Relaxed structures from a DFT study of these cases:
- a (001) superlattice of rock-salt MgO and BeO; 5 and 1 cation planes in turn, stress-free
- wurtzite BeO; stress-free

They can include metastable forms, forms that only their symmetry keeps from distorting, and reference structures, such as a clean host or a free molecule. Many lattices were held, and may come from another functional. Learned potentials proposed many of the starting structures, and made any amorphous part.

A crystal, started in the rock salt structure (BeMg5O6), relaxed in PBEsol with the lattice free:
{"group": "P2_1", "cell": {"a": 4.226, "b": 4.232, "c": 12.239, "beta": 90.43}, "sites": [["Be", "2a", 0.159, 0.9253, 0.0149], ["Mg", "2a", 0.2451, 0.9963, 0.3286], ["Mg", "2a", 0.2501, 0.4907, 0.1581], ["Mg", "2a", 0.2504, 0.4973, 0.5], ["Mg", "2a", 0.2526, 0.998, 0.6722], ["Mg", "2a", 0.2664, 0.4982, 0.8425], ["O", "2a", 0.1921, 0.5569, 0.0003], ["O", "2a", 0.2463, 0.9982, 0.1502], ["O", "2a", 0.2467, 0.4967, 0.3287], ["O", "2a", 0.2497, 0.9974, 0.4998], ["O", "2a", 0.2542, 0.4982, 0.6715], ["O", "2a", 0.2585, 0.0022, 0.8409]]}

A crystal, started in the rock salt structure (BeMg5O6), relaxed in r2SCAN+rVV10 with the lattice free:
{"group": "P2_1", "cell": {"a": 4.194, "b": 4.202, "c": 12.286, "beta": 90.67}, "sites": [["Be", "2a", 0.1514, 0.9196, 0.0215], ["Mg", "2a", 0.2429, 0.9965, 0.3304], ["Mg", "2a", 0.2457, 0.4902, 0.16], ["Mg", "2a", 0.2505, 0.4979, 0.5001], ["Mg", "2a", 0.2547, 0.999, 0.6707], ["Mg", "2a", 0.2708, 0.5014, 0.841], ["O", "2a", 0.1932, 0.5567, 0.0005], ["O", "2a", 0.2413, 0.997, 0.1517], ["O", "2a", 0.2447, 0.4969, 0.33], ["O", "2a", 0.2496, 0.9979, 0.4998], ["O", "2a", 0.2565, 0.4991, 0.6703], ["O", "2a", 0.2616, 0.0031, 0.8361]]}

A crystal, started in the rock salt structure (BeMg5O6), relaxed in LDA with the lattice free:
{"group": "Pmc2_1", "cell": {"a": 12.006, "b": 4.182, "c": 4.188}, "sites": [["Be", "2a", 0, 0.1674, 0.9303], ["Mg", "2b", 0.5, 0.2504, 0.497], ["Mg", "4c", 0.1567, 0.258, 0.4937], ["Mg", "4c", 0.3268, 0.2489, 0.9969], ["O", "2a", 0, 0.1925, 0.5553], ["O", "2b", 0.5, 0.2497, 0.9971], ["O", "4c", 0.152, 0.2529, 0.0002], ["O", "4c", 0.3277, 0.2503, 0.4972]]}
